Relaxed structures from a DFT study of Al substituting for W at the (114)[1-10] symmetric tilt grain boundary in C11b WSi2

They can include metastable forms and reference structures, such as a clean host or a free molecule. Learned potentials proposed many of the starting structures, and made any amorphous part.

A periodic cell (AlSi96W47), relaxed in r2SCAN with the first 24 atoms held:
144
Lattice="6.8128 -5.9878 0 6.8128 5.9878 0 0 0 24.0096" pbc="T T T"
Si 7.663 -3.423 0.211
Si 5.392 2.565 0.211
Si 9.934 2.565 0.211
W 2.41 -1.005 0.593
W 6.952 -1.005 0.593
W 11.494 -1.005 0.593
Si 2.732 1.498 1.086
Si 7.274 1.498 1.086
Si 11.815 1.498 1.086
Si 4.811 -1.777 1.706
Si 9.353 -1.777 1.706
Si 7.082 4.211 1.706
Si 1.899 0.114 22.129
Si 6.441 0.114 22.129
Si 10.982 0.114 22.129
Si 6.487 -2.533 22.416
Si 4.215 3.455 22.416
Si 8.757 3.455 22.416
W 6.388 -5.093 22.952
W 4.117 0.895 22.952
W 8.659 0.895 22.952
Si 4.546 -1.522 23.356
Si 9.088 -1.522 23.356
Si 6.817 4.466 23.356
W 7.218 -5.236 2.115
W 4.948 0.751 2.114
W 9.489 0.751 2.116
Si 7.117 -2.68 2.595
Si 4.846 3.308 2.593
Si 9.387 3.307 2.593
Si 2.635 -0.098 3.071
Si 7.177 -0.097 3.074
Si 11.719 -0.096 3.074
W 4.888 -3.521 3.569
W 9.431 -3.522 3.565
W 7.16 2.466 3.568
Si 4.908 -0.937 4.099
Si 9.449 -0.936 4.099
Si 7.178 5.054 4.099
Si 7.169 -4.37 4.548
Si 4.899 1.616 4.544
Si 9.439 1.616 4.548
W 2.642 -1.805 5.057
W 7.182 -1.803 5.063
W 4.914 4.186 5.059
Si 2.641 0.761 5.553
Si 7.181 0.758 5.562
Si 11.722 0.761 5.564
Si 4.914 -2.655 6.042
Si 9.455 -2.654 6.035
Si 7.186 3.336 6.038
W 0.379 -0.076 6.53
W 4.917 -0.082 6.528
W 9.456 -0.082 6.532
Si 4.927 2.493 7.045
Si 7.19 -3.497 7.059
Si 9.461 2.488 7.058
Si 2.651 -0.928 7.521
Si 7.187 -0.921 7.546
Si 11.735 -0.91 7.536
W 2.664 1.628 8.013
W 7.195 1.631 8.029
W 11.737 1.629 8.035
Si 4.917 -1.775 8.52
Si 9.444 -1.77 8.51
Si 7.192 4.235 8.512
Si 7.216 -5.202 8.987
Si 4.96 0.769 8.958
Si 9.485 0.755 8.977
W 7.159 -2.647 9.513
W 9.428 3.344 9.485
W 4.913 3.368 9.482
Si 2.714 -0.133 10.012
Si 7.225 -0.11 10.144
Si 11.774 -0.105 10.153
Si 4.878 -3.463 10.433
Si 9.497 -3.441 10.379
Si 7.178 2.541 10.415
W 9.547 -0.933 10.936
W 7.325 5.127 10.949
W 4.998 -0.899 10.958
Si 9.092 1.498 11.347
Si 4.658 1.569 11.299
Si 6.787 -4.48 11.438
Si 8.142 -2.595 12.117
Si 3.677 -2.542 12.236
Si 6.029 3.475 12.217
Al 2.339 0.803 12.429
W 6.665 1.03 12.628
W 11.153 1.02 12.645
Si 6.32 -1.452 13.104
Si 10.88 -1.509 13.083
Si 8.572 4.418 13.126
Si 4.302 1.804 13.649
Si 8.8 1.788 13.701
Si 6.447 -4.228 13.768
W 8.655 -0.79 14.097
W 4.097 -0.724 14.109
W 6.346 5.209 14.142
Si 4.211 -3.304 14.61
Si 8.733 -3.324 14.592
Si 6.494 2.663 14.612
Si 1.852 0.096 15.073
Si 6.445 0.103 15.088
Si 10.953 0.094 15.092
W 6.444 -2.465 15.569
W 4.174 3.51 15.572
W 8.726 3.518 15.597
Si 6.421 -5.067 16.136
Si 4.157 0.944 16.092
Si 8.709 0.933 16.101
Si 8.729 -1.628 16.543
Si 4.164 -1.613 16.562
Si 6.44 4.362 16.565
W 8.7 -4.189 17.07
W 6.44 1.796 17.074
W 10.979 1.802 17.078
Si 1.9 -0.757 17.568
Si 6.443 -0.76 17.573
Si 10.985 -0.767 17.573
Si 4.176 2.651 18.047
Si 6.44 -3.337 18.056
Si 8.717 2.65 18.055
W 4.175 0.081 18.537
W 8.717 0.073 18.532
W 13.258 0.075 18.549
Si 4.177 -2.492 19.07
Si 8.72 -2.497 19.067
Si 6.449 3.492 19.07
Si 1.91 0.921 19.549
Si 6.455 0.917 19.55
Si 10.995 0.917 19.552
W 1.91 -1.632 20.036
W 6.452 -1.633 20.034
W 10.993 -1.633 20.035
Si 6.47 -4.226 20.527
Si 4.198 1.763 20.524
Si 8.741 1.761 20.524
Si 4.168 -0.768 20.984
Si 8.712 -0.771 20.984
Si 6.44 5.217 20.988
W 4.225 -3.349 21.505
W 8.767 -3.348 21.506
W 6.497 2.638 21.505

A periodic cell (AlSi96W47), relaxed in r2SCAN with the first 24 atoms held:
144
Lattice="6.8128 -5.9878 0 6.8128 5.9878 0 0 0 24.0096" pbc="T T T"
Si 7.663 -3.423 0.211
Si 5.392 2.565 0.211
Si 9.934 2.565 0.211
W 2.41 -1.005 0.593
W 6.952 -1.005 0.593
W 11.494 -1.005 0.593
Si 2.732 1.498 1.086
Si 7.274 1.498 1.086
Si 11.815 1.498 1.086
Si 4.811 -1.777 1.706
Si 9.353 -1.777 1.706
Si 7.082 4.211 1.706
Si 1.899 0.114 22.129
Si 6.441 0.114 22.129
Si 10.982 0.114 22.129
Si 6.487 -2.533 22.416
Si 4.215 3.455 22.416
Si 8.757 3.455 22.416
W 6.388 -5.093 22.952
W 4.117 0.895 22.952
W 8.659 0.895 22.952
Si 4.546 -1.522 23.356
Si 9.088 -1.522 23.356
Si 6.817 4.466 23.356
W 7.2 -5.241 2.117
W 4.929 0.748 2.116
W 9.47 0.747 2.116
Si 7.101 -2.683 2.591
Si 4.83 3.303 2.59
Si 9.371 3.304 2.59
Si 2.613 -0.1 3.068
Si 7.155 -0.099 3.07
Si 11.697 -0.101 3.069
W 4.864 -3.526 3.568
W 9.406 -3.524 3.573
W 7.134 2.463 3.573
Si 4.875 -0.938 4.095
Si 9.418 -0.939 4.097
Si 7.147 5.048 4.097
Si 7.136 -4.374 4.543
Si 4.865 1.61 4.544
Si 9.407 1.612 4.541
W 2.607 -1.809 5.056
W 7.143 -1.806 5.058
W 4.875 4.174 5.064
Si 11.683 0.749 5.552
Si 2.591 0.755 5.555
Si 7.142 0.755 5.561
Si 4.869 -2.662 6.026
Si 9.409 -2.655 6.033
Si 7.143 3.329 6.036
W 0.33 -0.087 6.527
W 4.861 -0.086 6.543
W 9.412 -0.087 6.526
Si 9.412 2.482 7.044
Si 7.132 -3.496 7.051
Si 4.874 2.488 7.052
Si 2.579 -0.936 7.522
Si 7.138 -0.924 7.529
Si 11.68 -0.931 7.531
W 2.583 1.626 8.04
W 11.685 1.616 8.013
W 7.155 1.621 8.05
Si 4.838 -1.81 8.462
Si 9.4 -1.766 8.507
Si 7.117 4.223 8.518
Si 4.863 0.798 8.949
Si 7.146 -5.228 8.972
Si 9.46 0.756 8.97
W 7.07 -2.611 9.484
W 4.833 3.321 9.481
W 9.38 3.341 9.504
Si 2.601 -0.104 10.091
Si 7.297 -0.077 10.133
Si 11.738 -0.131 10.129
Si 4.831 -3.515 10.381
Si 9.382 -3.44 10.416
Si 7.124 2.538 10.436
W 9.534 -0.921 10.938
W 7.224 5.087 10.935
Al 5.174 -0.937 10.996
Si 6.813 -4.464 11.343
Si 4.507 1.513 11.354
Si 9.065 1.492 11.374
Si 3.712 -2.542 12.167
Si 8.209 -2.53 12.22
Si 5.972 3.422 12.25
W 2.12 1.031 12.597
W 6.611 0.982 12.608
W 11.215 1.033 12.594
Si 1.845 -1.47 13.073
Si 10.906 -1.487 13.096
Si 6.423 -1.521 13.246
Si 6.541 -4.191 13.714
Si 4.27 1.774 13.714
Si 8.791 1.784 13.713
W 4.204 -0.751 14.127
W 8.725 -0.726 14.133
W 6.435 5.25 14.11
Si 4.256 -3.302 14.611
Si 8.801 -3.297 14.608
Si 6.521 2.686 14.616
Si 1.944 0.107 15.077
Si 6.481 0.122 15.113
Si 11.035 0.106 15.088
W 6.502 -2.466 15.614
W 4.223 3.529 15.579
W 8.759 3.531 15.556
Si 6.486 -5.042 16.109
Si 4.213 0.947 16.116
Si 8.759 0.949 16.115
Si 4.218 -1.608 16.557
Si 8.765 -1.606 16.567
Si 6.489 4.377 16.554
W 8.756 -4.181 17.067
W 6.484 1.813 17.078
W 11.022 1.811 17.07
Si 1.939 -0.758 17.572
Si 6.484 -0.753 17.585
Si 11.025 -0.753 17.574
Si 6.485 -3.334 18.066
Si 4.21 2.66 18.053
Si 8.754 2.659 18.053
W 4.206 0.084 18.538
W 8.751 0.087 18.542
W 13.292 0.084 18.535
Si 4.207 -2.488 19.07
Si 8.749 -2.488 19.071
Si 6.477 3.5 19.071
Si 1.937 0.923 19.55
Si 6.48 0.926 19.553
Si 11.023 0.924 19.552
W 1.931 -1.627 20.033
W 6.474 -1.628 20.039
W 11.016 -1.627 20.035
Si 6.488 -4.224 20.528
Si 4.217 1.766 20.526
Si 8.759 1.766 20.526
Si 4.184 -0.766 20.986
Si 8.727 -0.765 20.986
Si 6.455 5.221 20.985
W 4.237 -3.346 21.502
W 8.779 -3.347 21.502
W 6.508 2.642 21.504

A periodic cell (AlSi96W47), relaxed in r2SCAN with the first 24 atoms held:
144
Lattice="6.8128 -5.9878 0 6.8128 5.9878 0 0 0 24.0096" pbc="T T T"
Si 7.663 -3.423 0.211
Si 5.392 2.565 0.211
Si 9.934 2.565 0.211
W 2.41 -1.005 0.593
W 6.952 -1.005 0.593
W 11.494 -1.005 0.593
Si 2.732 1.498 1.086
Si 7.274 1.498 1.086
Si 11.815 1.498 1.086
Si 4.811 -1.777 1.706
Si 9.353 -1.777 1.706
Si 7.082 4.211 1.706
Si 1.899 0.114 22.129
Si 6.441 0.114 22.129
Si 10.982 0.114 22.129
Si 6.487 -2.533 22.416
Si 4.215 3.455 22.416
Si 8.757 3.455 22.416
W 6.388 -5.093 22.952
W 4.117 0.895 22.952
W 8.659 0.895 22.952
Si 4.546 -1.522 23.356
Si 9.088 -1.522 23.356
Si 6.817 4.466 23.356
W 7.2 -5.238 2.115
W 4.93 0.749 2.114
W 9.471 0.749 2.116
Si 7.102 -2.682 2.594
Si 4.831 3.307 2.594
Si 9.373 3.307 2.593
Si 2.614 -0.096 3.073
Si 7.155 -0.098 3.073
Si 11.697 -0.097 3.074
W 4.864 -3.522 3.569
W 9.406 -3.52 3.571
W 7.136 2.466 3.568
Si 4.876 -0.935 4.098
Si 9.418 -0.936 4.102
Si 7.147 5.053 4.1
Si 7.137 -4.371 4.548
Si 4.867 1.618 4.547
Si 9.409 1.616 4.548
W 2.605 -1.804 5.058
W 7.148 -1.804 5.061
W 4.875 4.185 5.063
Si 2.6 0.76 5.56
Si 7.141 0.759 5.558
Si 11.681 0.759 5.564
Si 4.87 -2.654 6.037
Si 9.412 -2.652 6.043
Si 7.142 3.335 6.036
W 0.329 -0.08 6.531
W 4.872 -0.079 6.525
W 9.41 -0.083 6.542
Si 7.138 -3.5 7.057
Si 4.87 2.497 7.059
Si 9.411 2.495 7.052
Si 2.598 -0.915 7.531
Si 7.135 -0.923 7.532
Si 11.681 -0.921 7.543
W 2.598 1.633 8.032
W 7.136 1.629 8.019
W 11.678 1.626 8.026
Si 4.855 -1.761 8.505
Si 9.4 -1.762 8.535
Si 7.129 4.223 8.511
Si 7.154 -5.221 8.976
Si 4.877 0.774 8.965
Si 9.415 0.777 8.975
W 7.107 -2.645 9.504
W 4.844 3.349 9.51
W 9.38 3.352 9.466
Si 2.614 -0.113 10.12
Si 7.144 -0.115 10.075
Si 11.671 -0.129 10.127
Si 9.428 -3.472 10.403
Si 4.836 -3.442 10.403
Si 7.152 2.523 10.396
W 4.923 -0.882 10.921
W 7.212 5.078 10.941
W 9.409 -0.88 10.996
Si 6.744 -4.517 11.344
Si 9.157 1.573 11.33
Si 4.591 1.532 11.374
Si 8.066 -2.631 12.088
Si 5.98 3.377 12.224
Si 3.768 -2.542 12.279
W 6.844 0.928 12.558
W 2.087 1.013 12.621
W 11.262 1.046 12.608
Si 6.256 -1.522 13.019
Si 1.82 -1.512 13.066
Si 10.906 -1.475 13.064
Si 6.565 -4.244 13.737
Si 4.226 1.786 13.71
Si 8.888 1.863 13.672
Al 8.611 -0.733 14.004
W 4.123 -0.757 14.143
W 6.447 5.215 14.119
Si 4.285 -3.299 14.61
Si 8.781 -3.338 14.62
Si 6.548 2.66 14.574
Si 6.382 0.093 15.043
Si 1.918 0.088 15.086
Si 11.051 0.105 15.053
W 4.212 3.54 15.547
W 6.526 -2.445 15.58
W 8.767 3.51 15.583
Si 6.485 -5.066 16.114
Si 4.192 0.934 16.111
Si 8.772 0.964 16.115
Si 6.495 4.371 16.547
Si 4.221 -1.608 16.562
Si 8.765 -1.65 16.606
W 6.469 1.801 17.035
W 8.748 -4.19 17.072
W 11.037 1.808 17.054
Si 1.94 -0.763 17.578
Si 6.479 -0.756 17.572
Si 11.033 -0.76 17.568
Si 8.753 2.656 18.044
Si 6.486 -3.331 18.051
Si 4.208 2.653 18.052
W 4.206 0.081 18.539
W 8.754 0.084 18.521
W 13.29 0.077 18.534
Si 4.208 -2.49 19.068
Si 8.749 -2.493 19.072
Si 6.477 3.495 19.062
Si 6.476 0.918 19.549
Si 1.938 0.915 19.555
Si 11.027 0.919 19.552
W 1.931 -1.636 20.028
W 6.476 -1.628 20.031
W 11.013 -1.63 20.031
Si 6.489 -4.225 20.526
Si 4.218 1.763 20.526
Si 8.76 1.762 20.524
Si 4.184 -0.769 20.986
Si 8.727 -0.767 20.985
Si 6.455 5.218 20.986
W 4.238 -3.348 21.494
W 8.78 -3.348 21.497
W 6.51 2.639 21.492

A periodic cell (AlSi96W47), relaxed in r2SCAN with the first 24 atoms held:
144
Lattice="6.8128 -5.9878 0 6.8128 5.9878 0 0 0 24.0096" pbc="T T T"
Si 7.663 -3.423 0.211
Si 5.392 2.565 0.211
Si 9.934 2.565 0.211
W 2.41 -1.005 0.593
W 6.952 -1.005 0.593
W 11.494 -1.005 0.593
Si 2.732 1.498 1.086
Si 7.274 1.498 1.086
Si 11.815 1.498 1.086
Si 4.811 -1.777 1.706
Si 9.353 -1.777 1.706
Si 7.082 4.211 1.706
Si 1.899 0.114 22.129
Si 6.441 0.114 22.129
Si 10.982 0.114 22.129
Si 6.487 -2.533 22.416
Si 4.215 3.455 22.416
Si 8.757 3.455 22.416
W 6.388 -5.093 22.952
W 4.117 0.895 22.952
W 8.659 0.895 22.952
Si 4.546 -1.522 23.356
Si 9.088 -1.522 23.356
Si 6.817 4.466 23.356
W 7.205 -5.241 2.117
W 4.934 0.746 2.12
W 9.476 0.747 2.119
Si 7.105 -2.683 2.591
Si 4.835 3.303 2.592
Si 9.376 3.304 2.592
Si 2.618 -0.1 3.07
Si 7.161 -0.102 3.072
Si 11.703 -0.102 3.068
W 4.873 -3.525 3.567
W 9.41 -3.524 3.571
W 7.142 2.457 3.573
Si 4.878 -0.941 4.097
Si 9.431 -0.94 4.098
Si 7.154 5.044 4.096
Si 7.145 -4.376 4.543
Si 4.874 1.611 4.547
Si 9.418 1.612 4.544
W 2.614 -1.812 5.057
W 7.154 -1.809 5.076
W 4.883 4.172 5.06
Si 11.697 0.748 5.548
Si 2.603 0.753 5.557
Si 7.154 0.757 5.568
Si 4.873 -2.664 6.031
Si 9.429 -2.664 6.039
Si 7.152 3.32 6.034
W 0.342 -0.099 6.517
W 4.871 -0.084 6.544
W 9.438 -0.086 6.538
Si 7.145 -3.546 7.026
Si 4.889 2.486 7.062
Si 9.419 2.488 7.051
Si 2.597 -0.927 7.535
Si 7.161 -0.91 7.517
Si 11.703 -0.936 7.535
W 7.161 1.605 8.038
W 11.708 1.626 8.019
W 2.582 1.64 8.056
Si 4.796 -1.79 8.499
Si 9.457 -1.773 8.514
Si 7.137 4.212 8.511
Si 7.157 -5.251 8.955
Si 4.923 0.751 8.984
Si 9.442 0.763 8.981
W 4.858 3.328 9.481
W 9.376 3.331 9.478
Al 7.049 -2.521 9.625
Si 2.668 -0.132 10.142
Si 11.746 -0.138 10.108
Si 7.232 -0.02 10.25
Si 4.802 -3.508 10.415
Si 9.449 -3.442 10.431
Si 7.14 2.544 10.42
W 5.016 -0.956 10.899
W 9.538 -0.911 10.936
W 7.252 5.09 10.923
Si 6.763 -4.495 11.375
Si 4.504 1.453 11.356
Si 9.088 1.518 11.356
Si 3.707 -2.552 12.245
Si 5.974 3.441 12.22
Si 8.34 -2.544 12.324
W 2.075 1.037 12.615
W 6.587 1.031 12.646
W 11.19 1.005 12.611
Si 1.819 -1.491 13.085
Si 6.395 -1.491 13.065
Si 10.912 -1.495 13.104
Si 6.536 -4.202 13.728
Si 4.248 1.788 13.712
Si 8.786 1.803 13.702
W 4.177 -0.738 14.104
W 8.711 -0.724 14.127
W 6.425 5.255 14.117
Si 4.242 -3.298 14.611
Si 8.786 -3.305 14.637
Si 6.503 2.697 14.62
Si 1.932 0.103 15.081
Si 6.473 0.106 15.091
Si 11.011 0.107 15.093
W 6.482 -2.457 15.573
W 4.207 3.533 15.585
W 8.752 3.535 15.576
Si 6.471 -5.043 16.113
Si 4.204 0.948 16.108
Si 8.741 0.953 16.111
Si 4.209 -1.606 16.551
Si 8.748 -1.603 16.561
Si 6.478 4.382 16.558
W 8.741 -4.178 17.075
W 6.468 1.812 17.076
W 11.011 1.813 17.071
Si 1.931 -0.753 17.572
Si 6.472 -0.752 17.573
Si 11.014 -0.752 17.575
Si 6.472 -3.327 18.051
Si 4.201 2.66 18.055
Si 8.742 2.663 18.051
W 4.199 0.086 18.537
W 8.74 0.087 18.539
W 13.283 0.087 18.539
Si 4.199 -2.486 19.067
Si 8.74 -2.487 19.07
Si 6.469 3.502 19.069
Si 1.931 0.924 19.552
Si 6.473 0.925 19.551
Si 11.014 0.925 19.55
W 1.925 -1.626 20.036
W 6.468 -1.626 20.035
W 11.008 -1.626 20.036
Si 6.482 -4.221 20.524
Si 4.212 1.766 20.525
Si 8.754 1.767 20.524
Si 4.18 -0.766 20.984
Si 8.722 -0.765 20.985
Si 6.451 5.222 20.985
W 4.234 -3.345 21.503
W 8.775 -3.345 21.504
W 6.504 2.642 21.504

A periodic cell (AlSi96W47), relaxed in r2SCAN with the first 24 atoms held:
144
Lattice="6.8128 -5.9878 0 6.8128 5.9878 0 0 0 24.0096" pbc="T T T"
Si 7.663 -3.423 0.211
Si 5.392 2.565 0.211
Si 9.934 2.565 0.211
W 2.41 -1.005 0.593
W 6.952 -1.005 0.593
W 11.494 -1.005 0.593
Si 2.732 1.498 1.086
Si 7.274 1.498 1.086
Si 11.815 1.498 1.086
Si 4.811 -1.777 1.706
Si 9.353 -1.777 1.706
Si 7.082 4.211 1.706
Si 1.899 0.114 22.129
Si 6.441 0.114 22.129
Si 10.982 0.114 22.129
Si 6.487 -2.533 22.416
Si 4.215 3.455 22.416
Si 8.757 3.455 22.416
W 6.388 -5.093 22.952
W 4.117 0.895 22.952
W 8.659 0.895 22.952
Si 4.546 -1.522 23.356
Si 9.088 -1.522 23.356
Si 6.817 4.466 23.356
W 7.201 -5.237 2.111
W 4.93 0.75 2.111
W 9.472 0.751 2.112
Si 7.103 -2.68 2.593
Si 4.832 3.308 2.593
Si 9.374 3.308 2.593
Si 2.614 -0.095 3.074
Si 7.156 -0.096 3.073
Si 11.698 -0.095 3.074
W 4.865 -3.52 3.566
W 9.408 -3.519 3.567
W 7.136 2.468 3.565
Si 4.877 -0.933 4.097
Si 9.419 -0.933 4.1
Si 7.148 5.055 4.098
Si 7.139 -4.369 4.546
Si 4.868 1.619 4.545
Si 9.41 1.618 4.546
W 2.607 -1.801 5.057
W 7.148 -1.802 5.057
W 4.878 4.188 5.058
Si 2.601 0.764 5.561
Si 7.142 0.763 5.559
Si 11.683 0.762 5.562
Si 4.871 -2.653 6.037
Si 9.413 -2.65 6.039
Si 7.143 3.338 6.036
W 0.33 -0.076 6.526
W 4.872 -0.077 6.523
W 9.414 -0.076 6.53
Si 7.14 -3.493 7.056
Si 4.871 2.5 7.055
Si 9.413 2.495 7.053
Si 2.597 -0.916 7.534
Si 7.139 -0.918 7.532
Si 11.679 -0.915 7.54
W 2.599 1.636 8.024
W 7.143 1.635 8.017
W 11.681 1.633 8.029
Si 4.853 -1.764 8.502
Si 9.395 -1.762 8.519
Si 7.127 4.228 8.51
Si 7.155 -5.218 8.968
Si 4.882 0.779 8.962
Si 9.423 0.774 8.976
W 7.106 -2.638 9.492
W 4.833 3.357 9.488
W 9.379 3.352 9.488
Si 2.617 -0.107 10.105
Si 7.15 -0.11 10.082
Si 11.692 -0.116 10.134
Si 4.864 -3.45 10.412
Si 9.393 -3.444 10.42
Si 7.123 2.542 10.401
W 4.923 -0.878 10.909
W 7.215 5.094 10.936
W 9.444 -0.893 10.958
Si 6.819 -4.468 11.336
Si 4.556 1.539 11.333
Si 9.087 1.541 11.34
Si 3.674 -2.555 12.194
Si 5.979 3.432 12.236
Si 8.227 -2.586 12.278
W 2.142 0.998 12.614
W 6.717 1.023 12.557
W 11.202 1.023 12.622
Si 6.318 -1.448 12.975
Si 1.792 -1.503 13.072
Si 10.897 -1.504 13.066
Si 6.543 -4.214 13.7
Si 4.287 1.792 13.69
Si 8.841 1.77 13.707
W 4.177 -0.767 14.115
W 6.423 5.244 14.141
W 8.693 -0.768 14.159
Si 4.217 -3.294 14.593
Si 8.868 -3.329 14.598
Si 6.533 2.688 14.586
Si 6.46 0.143 15.006
Si 1.917 0.085 15.082
Si 11.003 0.085 15.082
Al 6.557 -2.443 15.563
W 4.241 3.514 15.579
W 8.75 3.524 15.575
Si 6.474 -5.085 16.127
Si 4.213 0.937 16.09
Si 8.739 0.937 16.096
Si 4.164 -1.623 16.552
Si 8.836 -1.619 16.563
Si 6.49 4.368 16.558
W 8.732 -4.173 17.06
W 6.476 1.792 17.055
W 11.036 1.816 17.055
Si 1.93 -0.766 17.572
Si 11.036 -0.763 17.577
Si 6.476 -0.742 17.584
Si 4.214 2.657 18.047
Si 8.745 2.658 18.043
Si 6.48 -3.385 18.092
W 4.195 0.083 18.518
W 8.761 0.082 18.522
W 13.289 0.067 18.55
Si 4.196 -2.498 19.07
Si 8.753 -2.496 19.071
Si 6.477 3.486 19.069
Si 6.478 0.921 19.541
Si 1.933 0.913 19.56
Si 11.027 0.917 19.558
W 1.932 -1.633 20.032
W 6.472 -1.63 20.017
W 11.013 -1.633 20.034
Si 6.487 -4.228 20.533
Si 4.215 1.763 20.525
Si 8.758 1.762 20.526
Si 4.179 -0.769 20.986
Si 8.731 -0.768 20.987
Si 6.454 5.213 20.99
W 4.238 -3.348 21.499
W 8.777 -3.348 21.498
W 6.508 2.634 21.491

A slab (AlSi96W47), relaxed in r2SCAN with the first 24 atoms held:
144
Lattice="6.8128 -5.9878 0 6.8128 5.9878 0 0 0 37.21" pbc="T T F"
Si 1.984 0.124 16.901
Si 6.526 0.124 16.901
Si 11.068 0.124 16.901
Si 6.538 -2.527 17.208
Si 4.267 3.461 17.208
Si 8.809 3.461 17.208
W 6.48 -5.102 17.763
W 4.209 0.886 17.763
W 8.751 0.886 17.763
Si 4.564 -1.54 18.155
Si 9.106 -1.54 18.155
Si 6.835 4.448 18.155
Si 7.688 -3.392 19.041
Si 5.416 2.596 19.041
Si 9.958 2.596 19.041
W 2.389 -0.975 19.374
W 6.931 -0.975 19.374
W 11.473 -0.975 19.374
Si 2.749 1.519 19.88
Si 7.291 1.519 19.88
Si 11.833 1.519 19.88
Si 4.812 -1.76 20.519
Si 9.355 -1.76 20.519
Si 7.083 4.228 20.519
Si 6.554 -5.511 6.497
Si 4.283 0.477 6.497
Si 8.825 0.477 6.497
W 2.011 0.802 7.522
W 6.553 0.802 7.522
W 11.095 0.802 7.522
Si 1.989 -1.669 7.927
Si 6.531 -1.669 7.927
Si 11.073 -1.669 7.927
Si 6.547 -4.017 8.268
Si 4.276 1.971 8.268
Si 8.818 1.971 8.268
W 4.268 -0.769 8.923
W 8.81 -0.769 8.923
W 6.539 5.219 8.923
Si 4.272 -3.313 9.294
Si 8.814 -3.313 9.294
Si 6.543 2.675 9.294
Si 1.999 0.069 9.887
Si 6.541 0.069 9.887
Si 11.082 0.069 9.887
W 6.542 -2.484 10.414
W 4.271 3.504 10.414
W 8.813 3.504 10.414
Si 6.541 -5.043 10.833
Si 4.27 0.945 10.833
Si 8.812 0.945 10.833
Si 4.27 -1.64 11.351
Si 8.812 -1.64 11.351
Si 6.541 4.348 11.351
W 8.813 -4.191 11.864
W 6.542 1.797 11.864
W 11.084 1.797 11.864
Si 1.999 -0.769 12.36
Si 6.541 -0.769 12.36
Si 11.083 -0.769 12.36
Si 6.542 -3.347 12.845
Si 4.271 2.641 12.845
Si 8.813 2.641 12.845
W 4.27 0.079 13.333
W 8.812 0.079 13.333
W 13.354 0.079 13.333
Si 4.269 -2.494 13.858
Si 8.811 -2.494 13.858
Si 6.54 3.494 13.858
Si 2 0.923 14.329
Si 6.542 0.924 14.329
Si 11.084 0.924 14.329
W 1.998 -1.629 14.841
W 6.54 -1.629 14.841
W 11.082 -1.629 14.841
Si 6.549 -4.224 15.323
Si 4.278 1.764 15.323
Si 8.82 1.764 15.323
Si 4.258 -0.766 15.773
Si 8.8 -0.766 15.773
Si 6.529 5.222 15.773
W 4.295 -3.345 16.299
W 8.837 -3.345 16.299
W 6.566 2.643 16.299
W 7.212 -5.219 20.924
W 4.939 0.769 20.925
W 9.48 0.769 20.924
Si 7.103 -2.659 21.408
Si 4.833 3.328 21.405
Si 9.375 3.328 21.407
Si 2.626 -0.077 21.88
Si 7.164 -0.076 21.88
Si 11.707 -0.076 21.876
W 4.871 -3.503 22.367
W 9.413 -3.503 22.372
W 7.141 2.485 22.372
Si 4.888 -0.913 22.925
Si 9.429 -0.912 22.918
Si 7.158 5.075 22.918
Si 7.147 -4.353 23.363
Si 4.875 1.633 23.364
Si 9.417 1.635 23.363
W 2.62 -1.784 23.863
W 7.158 -1.784 23.863
W 4.889 4.2 23.853
Si 2.604 0.774 24.375
Si 7.159 0.773 24.374
Si 11.694 0.774 24.37
Si 4.885 -2.633 24.848
Si 9.424 -2.635 24.843
Si 7.158 3.353 24.843
W 0.347 -0.065 25.347
W 9.422 -0.064 25.347
W 4.885 -0.064 25.371
Si 4.884 2.5 25.849
Si 7.153 -3.493 25.862
Si 9.428 2.495 25.861
Si 2.616 -0.912 26.392
Si 7.151 -0.912 26.393
Si 11.697 -0.909 26.355
W 2.613 1.648 26.811
W 7.156 1.648 26.811
W 11.698 1.649 26.786
Si 4.884 -1.828 27.314
Si 9.417 -1.784 27.312
Si 7.167 4.203 27.31
Si 7.117 -5.167 27.911
Si 9.464 0.823 27.914
Si 4.884 0.886 27.875
W 7.149 -2.622 28.304
W 4.885 3.39 28.253
W 9.434 3.364 28.303
Si 11.698 0.027 28.882
Si 2.452 0.147 28.942
Si 7.313 0.139 28.937
Si 4.885 -3.554 29.26
Si 9.57 -3.51 29.297
Si 7.018 2.475 29.293
W 9.43 -1.057 29.674
W 7.153 4.927 29.673
Al 4.885 -0.905 29.753
Si 2.629 -1.392 30.728
Si 7.142 -1.394 30.73
Si 11.698 -1.365 30.744
